Relaxed structures: In0.375Al0.625P0.9375Sb0.0625/ZnSe0.6875Te0.3125 on In0.3125Ga0.6875As(110)

Each layer is strained to the substrate's lattice, and an alloy is one quasirandom cell.

Bulk ZnSe0.6875Te0.3125, strained in its (110) plane (11 Se, 5 Te and 16 Zn atoms), relaxed in r2SCAN+rVV10:
32
Lattice="8.184 0 0 0 11.574 0 0 0 8.1838" pbc="T T T"
Zn 4.007 0.087 1.029
Zn 0.001 5.739 1.03
Zn 0.092 0.022 1.122
Se 2.042 4.341 1.057
Se 6.143 4.341 1.055
Zn 4.093 5.677 1.123
Se 2.053 10.126 1.057
Te 6.135 10.127 1.057
Se 0.012 1.541 3.041
Zn 2.052 8.578 2.984
Se 4.078 1.533 3.051
Zn 2.04 2.922 3.067
Zn 6.142 2.911 3.057
Se 0.019 7.147 3.055
Se 4.069 7.149 3.056
Zn 6.128 8.484 3.066
Zn 0.001 0.113 5.004
Zn 4.079 5.696 5.016
Zn 4.086 0.174 5.115
Se 2.041 4.34 5.079
Se 6.14 4.339 5.084
Zn 0.01 5.754 5.107
Te 2.05 10.125 5.087
Te 6.13 10.126 5.082
Te 0.014 1.529 7.177
Se 4.075 1.536 7.182
Zn 2.132 3.029 7.161
Zn 6.049 3 7.174
Se 0.024 7.138 7.174
Te 4.077 7.152 7.174
Zn 6.239 8.589 7.165
Zn 1.956 8.672 7.252

A superlattice of the two layers (20 Al, 12 In, 30 P, 2 Sb, 22 Se, 10 Te and 32 Zn atoms), relaxed in r2SCAN:
128
Lattice="8.184 0 0 0 11.574 0 0 0 32.139" pbc="T T T"
In 0.002 5.555 0.943
P 6.123 10.144 0.909
In 4.085 0.049 1.019
P 2.18 4.233 1.033
P 5.986 4.263 1.071
P 2.088 10.05 1.084
Al 4.062 5.654 1.206
In 0.026 11.529 1.156
P 0.006 1.683 3.017
Al 2.073 2.931 3.023
In 5.956 8.745 2.989
P 4.084 1.566 3.094
Al 6.108 2.938 3.054
P 3.98 7.137 3.076
Sb 0.082 7.278 3.062
Al 2.227 8.764 3.07
In 0.041 0.055 4.99
Al 4.074 0.088 4.995
P 2.064 4.325 4.992
P 6.115 4.371 5.013
Al 4.056 5.729 5.017
P 2.195 10.135 5.035
P 6.018 10.304 4.982
Al 0.026 5.632 5.077
P 4.079 1.578 6.836
P 0.112 7.214 6.838
Al 2.086 2.914 6.918
Al 6.092 2.92 6.928
Al 2.094 8.614 6.925
In 6.117 8.604 6.881
P 0.012 1.676 6.957
P 3.999 7.118 6.959
In 0.021 5.618 8.828
In 0.049 0.046 8.926
In 4.068 0.084 8.901
P 2.179 4.22 8.905
P 6.002 4.262 8.91
Al 4.058 5.714 8.905
P 2.086 10.014 8.888
P 6.13 10.191 8.855
P 0.011 1.674 10.892
Al 2.076 2.921 10.914
Al 6.109 2.937 10.922
P 3.986 7.107 10.86
Al 2.224 8.737 10.895
In 5.965 8.731 10.885
P 4.083 1.559 11.014
Sb 0.081 7.242 11.033
Al 4.05 5.724 12.831
P 2.192 10.142 12.846
In 0.043 0.055 12.868
Al 4.07 0.105 12.93
P 2.069 4.31 12.873
P 6.112 4.352 12.89
P 6.018 10.316 12.86
Al 0.032 5.601 13.047
In 6.137 8.512 14.643
P 3.982 7.148 14.721
Al 2.075 8.598 14.689
P 4.071 1.54 14.834
Al 2.07 2.868 14.765
Al 6.116 2.854 14.767
P 0.129 7.169 14.829
P 0.023 1.624 14.877
Zn 4.075 5.775 16.611
Zn 0.106 0.147 16.68
Zn 4.002 0.139 16.714
Se 6.138 4.328 16.743
Zn 0.026 5.806 16.724
Se 2.05 10.075 16.692
Se 2.053 4.302 16.765
Te 6.15 10.187 16.878
Se 0.02 1.523 18.744
Se 4.075 7.104 18.691
Zn 2.051 8.54 18.669
Se 4.075 1.507 18.809
Zn 2.05 2.903 18.814
Zn 6.137 2.892 18.787
Se 0.016 7.114 18.813
Zn 6.129 8.456 18.817
Zn 8.183 0.085 20.696
Zn 4.08 5.697 20.697
Se 2.044 4.337 20.806
Se 6.138 4.332 20.798
Te 2.047 10.089 20.778
Te 6.125 10.1 20.832
Zn 4.076 0.144 20.858
Zn 0.012 5.743 20.858
Te 0.014 1.504 22.879
Se 4.071 1.521 22.904
Zn 2.127 3.015 22.881
Zn 6.051 2.98 22.882
Se 0.022 7.128 22.912
Te 4.077 7.133 22.885
Zn 6.237 8.578 22.924
Zn 1.958 8.659 22.975
Zn 4.004 0.082 24.932
Zn 8.179 5.707 24.931
Zn 0.089 0.018 25.03
Se 2.038 4.319 24.969
Se 6.134 4.316 24.96
Zn 4.087 5.663 25.035
Se 2.051 10.118 24.965
Te 6.129 10.122 24.991
Se 4.069 1.529 26.941
Se 0.011 7.144 26.926
Zn 2.043 8.579 26.905
Se 0.008 1.531 26.951
Zn 2.033 2.922 27.002
Zn 6.135 2.907 26.986
Se 4.059 7.138 26.98
Zn 6.117 8.472 26.999
Zn 4.078 0.121 28.949
Zn 8.177 0.078 28.894
Se 2.036 4.344 29.015
Se 6.136 4.341 29.011
Zn 4.079 5.693 28.954
Zn 0.003 5.755 28.956
Te 2.042 10.082 29.043
Te 6.123 10.09 29.029
Se 4.086 1.547 30.951
Te 8.181 1.594 31.01
Se 0.003 7.195 30.979
Zn 2.168 3.066 31.151
Zn 6.005 3.081 31.185
Te 4.094 7.143 31.164
Zn 6.229 8.704 31.245
Zn 1.963 8.707 31.311
